Relaxed structures: bilayer Nb2SiTe4

The layers stand free in vacuum.

One layer alone (4 Nb, 2 Si and 8 Te atoms), relaxed in r2SCAN+rVV10:
14
Lattice="6.3598 0.0002 0 0.0003 7.9166 0 0 0 25.92" pbc="T T F"
Te 0.231 2.104 14.676
Te 3.072 3.824 14.676
Te 6.253 6.064 14.676
Te 3.412 7.782 14.676
Nb 5.49 0.289 16.556
Nb 2.31 1.681 16.556
Si 4.832 2.964 16.557
Nb 0.994 4.248 16.556
Nb 4.174 5.639 16.556
Si 1.652 6.923 16.556
Te 0.231 2.106 18.436
Te 3.073 3.823 18.436
Te 6.253 6.064 18.436
Te 3.411 7.781 18.436
